Relaxed structures: Cmcm BaPd(010) on Pnma SrY2O4(100)

6 cells of BaPd(010) on 3 of SrY2O4(100), with [20-1] along [010]; the film is strained by +3.0% and −3.0% in the plane and +0.4% along its normal. The learned potential PET-MAD placed the film on the substrate, for up to three pairs of terminations. DFT then relaxed up to 6 Å on each side of the interface, with the rest of the substrate held and the rest of the film rigid, and the same atoms of each slab alone.

The interface (24 Ba, 96 O, 24 Pd, 24 Sr and 48 Y atoms), relaxed in r2SCAN+rVV10:
216
Lattice="-10.2114 0 0 -3.4038 -11.8885 0 0 0 44.8" pbc="T T F"
Sr -11.059 -9.971 7.126
Sr -7.655 -9.971 7.126
Sr -4.251 -9.971 7.126
O -9.36 -8.257 7.365
O -5.956 -8.257 7.365
O -2.552 -8.257 7.365
O -12.765 -11.665 8.03
O -9.362 -11.665 8.03
O -5.958 -11.665 8.03
Y -11.064 -7.233 8.585
Y -7.66 -7.233 8.585
Y -4.256 -7.233 8.585
O -11.062 -5.085 8.742
O -7.658 -5.085 8.742
O -4.254 -5.085 8.742
Y -7.657 -1.285 8.749
Y -4.253 -1.285 8.749
Y -0.849 -1.285 8.749
O -9.359 -2.432 9.366
O -5.955 -2.432 9.366
O -2.552 -2.432 9.366
O -11.062 -9.36 9.562
O -7.658 -9.36 9.562
O -4.254 -9.36 9.562
Y -9.36 -4.607 10.025
Y -5.956 -4.607 10.025
Y -2.552 -4.607 10.025
Y -12.764 -10.531 10.22
Y -9.36 -10.531 10.22
Y -5.956 -10.531 10.22
O -9.36 -6.919 10.158
O -5.956 -6.919 10.158
O -2.553 -6.919 10.158
O -7.66 -0.234 10.635
O -4.256 -0.234 10.635
O -0.853 -0.234 10.635
O -11.062 -3.831 11.541
O -7.658 -3.831 11.541
O -4.254 -3.831 11.541
Sr -11.062 -7.657 11.907
Sr -7.658 -7.657 11.907
Sr -4.254 -7.657 11.907
Sr -9.361 -1.87 11.915
Sr -5.957 -1.87 11.915
Sr -2.553 -1.87 11.915
O -12.764 -9.824 12.304
O -9.361 -9.824 12.304
O -5.957 -9.824 12.304
O -9.361 -6.177 13.154
O -5.957 -6.177 13.154
O -2.553 -6.177 13.154
Y -11.062 -10.559 13.645
Y -7.659 -10.559 13.645
Y -4.255 -10.559 13.645
Y -11.062 -4.63 13.651
Y -7.659 -4.63 13.651
Y -4.255 -4.63 13.651
O -7.659 -0.922 13.672
O -4.255 -0.922 13.672
O -0.851 -0.922 13.672
O -9.361 -3.371 14.274
O -5.957 -3.371 14.274
O -2.553 -3.371 14.274
O -11.062 -8.517 14.572
O -7.659 -8.517 14.572
O -4.255 -8.517 14.572
O -12.764 -10.966 15.174
O -9.361 -10.966 15.174
O -5.957 -10.966 15.174
Y -9.361 -7.259 15.195
Y -5.957 -7.259 15.195
Y -2.553 -7.259 15.195
Y -9.36 -1.329 15.201
Y -5.957 -1.329 15.201
Y -2.553 -1.329 15.201
O -11.062 -5.712 15.692
O -7.659 -5.712 15.692
O -4.255 -5.712 15.692
O -7.659 -2.088 16.545
O -4.255 -2.088 16.545
O -0.851 -2.088 16.545
Sr -9.361 -4.161 16.908
Sr -5.957 -4.161 16.908
Sr -2.553 -4.161 16.908
Sr -11.062 -10.105 16.953
Sr -7.659 -10.105 16.953
Sr -4.255 -10.105 16.953
O -9.361 -8.032 17.316
O -5.957 -8.032 17.316
O -2.553 -8.032 17.316
O -12.764 -11.656 18.169
O -9.361 -11.656 18.169
O -5.957 -11.656 18.169
Y -11.062 -7.273 18.66
Y -7.659 -7.273 18.66
Y -4.255 -7.273 18.66
O -11.062 -5.022 18.687
O -7.659 -5.022 18.687
O -4.255 -5.022 18.687
Y -7.659 -1.315 18.666
Y -4.255 -1.315 18.666
Y -0.851 -1.315 18.666
O -9.36 -2.573 19.289
O -5.957 -2.573 19.289
O -2.553 -2.573 19.289
O -11.062 -9.315 19.587
O -7.659 -9.315 19.587
O -4.255 -9.315 19.587
Y -12.764 -10.574 20.211
Y -9.36 -10.574 20.211
Y -5.957 -10.574 20.211
O -9.361 -6.867 20.189
O -5.957 -6.867 20.189
O -2.553 -6.867 20.189
Y -9.36 -4.615 20.217
Y -5.957 -4.615 20.217
Y -2.553 -4.615 20.217
O -7.659 -0.233 20.707
O -4.255 -0.233 20.707
O -0.851 -0.233 20.707
O -11.085 -3.87 21.557
O -7.635 -3.917 21.579
O -4.261 -3.884 21.594
Sr -7.662 -7.746 21.928
Sr -5.978 -1.773 21.875
Sr -2.539 -1.756 21.863
Sr -9.366 -1.742 21.947
Sr -11.071 -7.779 21.955
Sr -4.248 -7.812 21.951
O -9.358 -9.78 22.329
O -12.779 -9.856 22.369
O -5.966 -9.782 22.354
O -9.353 -6.186 23.232
O -2.572 -6.178 23.212
O -5.966 -6.249 23.264
Y -7.669 -10.596 23.602
O -4.269 -0.979 23.606
Y -4.264 -4.675 23.666
Y -11.056 -4.594 23.665
Y -7.687 -4.647 23.675
O -7.662 -0.939 23.679
O -0.859 -0.937 23.708
Y -11.085 -10.553 23.806
Y -4.228 -10.555 23.9
O -9.351 -3.321 24.096
O -5.949 -3.451 24.361
O -2.596 -3.443 24.399
O -11.071 -8.416 24.462
O -4.214 -8.411 24.457
O -7.714 -8.583 24.782
O -9.345 -11.02 25.138
Y -5.98 -1.33 25.149
Y -2.587 -1.334 25.135
O -6.032 -11.03 25.155
Y -5.943 -7.367 25.19
Y -9.414 -7.187 25.203
Y -2.534 -7.239 25.157
O -12.721 -11.051 25.305
Y -9.352 -1.44 25.271
O -11.124 -5.706 25.65
O -7.596 -5.881 25.773
O -4.265 -5.741 25.929
O -7.598 -2.093 26.605
O -0.896 -2.027 26.634
Sr -6.209 -4.211 26.711
O -4.28 -1.423 26.667
Sr -2.298 -4.085 26.843
Ba -7.742 -10.355 26.949
Pd -11.056 -6.792 27.748
Ba -12.067 -10.067 27.759
Sr -9.422 -3.202 28.331
Ba -1.907 -0.441 28.536
Pd -5.101 -9.049 28.744
Ba -7.941 -7.184 28.704
Ba -3.994 -6.377 28.772
Ba -5.992 -1.495 28.831
Pd -6.824 -4.595 29.7
Pd -9.015 -10.277 29.834
Pd -9.203 -0.601 29.842
Pd -11.523 -5.334 30.024
Pd -2.818 -3.109 29.959
Pd -10.494 -7.978 30.053
Pd -3.733 -10.39 30.795
Pd -4.07 -0.701 31.108
Pd -8.064 -2.664 31.231
Pd -5.891 -6.656 31.314
Ba -6.606 -9.646 31.702
Ba -2.722 -7.75 31.831
Ba -10.714 -11.439 31.937
Ba -9.048 -5.611 31.88
Ba -4.989 -3.675 32.005
Ba -0.953 -1.762 31.954
Ba -3.57 -10.609 34.543
Ba -9.81 -8.628 34.543
Ba -5.839 -6.646 34.543
Ba -1.868 -4.665 34.543
Ba -8.109 -2.683 34.543
Ba -4.138 -0.702 34.543
Pd -10.651 -11.594 35.392
Pd -6.68 -9.613 35.392
Pd -2.709 -7.632 35.392
Pd -8.949 -5.65 35.392
Pd -4.978 -3.669 35.392
Pd -1.007 -1.687 35.392
Pd -5.554 -11.599 36.892
Pd -11.794 -9.617 36.892
Pd -7.823 -7.636 36.892
Pd -3.852 -5.654 36.892
Pd -10.092 -3.673 36.892
Pd -6.121 -1.692 36.892
Ba -8.673 -10.607 37.879
Ba -4.702 -8.625 37.879
Ba -10.942 -6.644 37.879
Ba -6.971 -4.662 37.879
Ba -3 -2.681 37.879
Ba -9.24 -0.699 37.879

The strained slab of Cmcm BaPd(010) alone (24 Ba and 24 Pd atoms), relaxed in r2SCAN+rVV10:
48
Lattice="-10.2114 0 0 -3.4038 -11.8885 0 0 0 22.4" pbc="T T F"
Ba -5.623 -11.689 6.546
Ba -11.863 -9.711 6.547
Ba -7.894 -7.728 6.547
Ba -3.922 -5.748 6.547
Ba -10.163 -3.766 6.547
Ba -6.19 -1.786 6.546
Pd -8.746 -10.7 7.503
Pd -4.773 -8.725 7.499
Pd -11.014 -6.739 7.502
Pd -7.042 -4.759 7.505
Pd -3.073 -2.777 7.504
Pd -9.312 -0.795 7.502
Pd -3.636 -10.701 9.061
Pd -9.877 -8.718 9.062
Pd -5.904 -6.741 9.057
Pd -1.935 -4.757 9.06
Pd -8.175 -2.775 9.059
Pd -4.204 -0.793 9.059
Ba -10.729 -11.693 9.884
Ba -6.759 -9.711 9.884
Ba -2.788 -7.73 9.884
Ba -9.028 -5.748 9.884
Ba -5.056 -3.767 9.884
Ba -1.087 -1.784 9.884
Ba -3.64 -10.702 12.476
Ba -9.881 -8.721 12.476
Ba -5.91 -6.739 12.476
Ba -1.938 -4.758 12.476
Ba -8.179 -2.777 12.476
Ba -4.208 -0.795 12.476
Pd -10.722 -11.688 13.325
Pd -6.75 -9.706 13.325
Pd -2.779 -7.725 13.325
Pd -9.02 -5.743 13.325
Pd -5.048 -3.762 13.325
Pd -1.077 -1.781 13.325
Pd -5.624 -11.692 14.825
Pd -11.864 -9.71 14.825
Pd -7.893 -7.729 14.825
Pd -3.922 -5.748 14.825
Pd -10.162 -3.766 14.825
Pd -6.191 -1.785 14.825
Ba -8.743 -10.7 15.812
Ba -4.772 -8.718 15.812
Ba -11.012 -6.737 15.812
Ba -7.041 -4.755 15.812
Ba -3.07 -2.774 15.812
Ba -9.31 -0.793 15.812
